Relaxed point defects in SiTaFe2 (Fm-3m)

Each is one defect in a periodic cell, named by the atoms that it adds and removes. Nearby atoms may have rearranged, and its site needn't be the most stable one. Unless it was free, the lattice is the bulk crystal's, which may come from another functional.

One Fe vacancy (Fe31Si16Ta16, net moment 2.1 μB), relaxed in r2SCAN:
63
Lattice="5.9042 -5.9042 5.6892 5.9042 5.9042 5.6892 -5.9042 5.9042 5.6892" pbc="T T T"
Ta 0.095 0.095 2.759
Ta 2.857 2.857 2.759
Ta 2.962 -2.96 2.855
Si 2.979 -0.027 2.88
Ta -2.96 2.962 2.855
Si -0.027 2.979 2.88
Fe 4.382 4.382 4.226
Fe 4.436 -4.431 4.274
Fe 1.479 -1.468 4.259
Fe -1.468 1.479 4.259
Fe 1.476 1.476 4.294
Fe 4.42 1.473 4.259
Fe -4.431 4.436 4.274
Fe 1.473 4.42 4.259
Si 2.969 -2.953 5.693
Si 0.003 0.003 5.664
Ta 2.962 -0.01 5.705
Si 5.905 -0.017 5.693
Si 2.95 2.95 5.664
Si -2.953 2.969 5.693
Ta -0.01 2.962 5.705
Si -0.017 5.905 5.693
Fe 1.476 -1.477 7.112
Fe 4.446 -1.494 7.118
Fe 7.38 -1.449 7.112
Fe -1.477 1.476 7.112
Fe 1.476 1.476 7.112
Fe 4.429 1.476 7.112
Fe 7.38 1.476 7.112
Fe -1.494 4.446 7.118
Fe 1.476 4.429 7.112
Fe 4.446 4.446 7.105
Fe 7.38 4.401 7.112
Fe -1.449 7.38 7.112
Fe 1.476 7.38 7.112
Fe 4.401 7.38 7.112
Ta 5.894 0.008 8.544
Ta 2.962 2.962 8.519
Si 5.905 2.969 8.53
Ta 0.008 5.894 8.544
Si 2.969 5.905 8.53
Si 2.95 0.003 8.559
Si 0.003 2.95 8.559
Fe 1.476 1.476 9.929
Fe 4.474 4.474 9.915
Fe 4.382 -1.43 9.997
Fe 4.42 1.479 9.964
Fe 7.38 1.476 9.956
Fe -1.43 4.382 9.997
Fe 1.479 4.42 9.964
Fe 1.476 7.38 9.956
Si 2.979 2.979 11.343
Ta 8.848 -0.01 11.368
Ta 5.912 2.962 11.368
Ta 2.962 5.912 11.368
Ta -0.01 8.848 11.368
Ta 2.857 0.095 11.464
Ta 0.095 2.857 11.464
Fe 4.41 4.41 12.795
Si 5.888 2.951 14.22
Si 2.951 5.888 14.22
Ta 5.894 5.894 14.208
Si 5.877 5.877 17.032
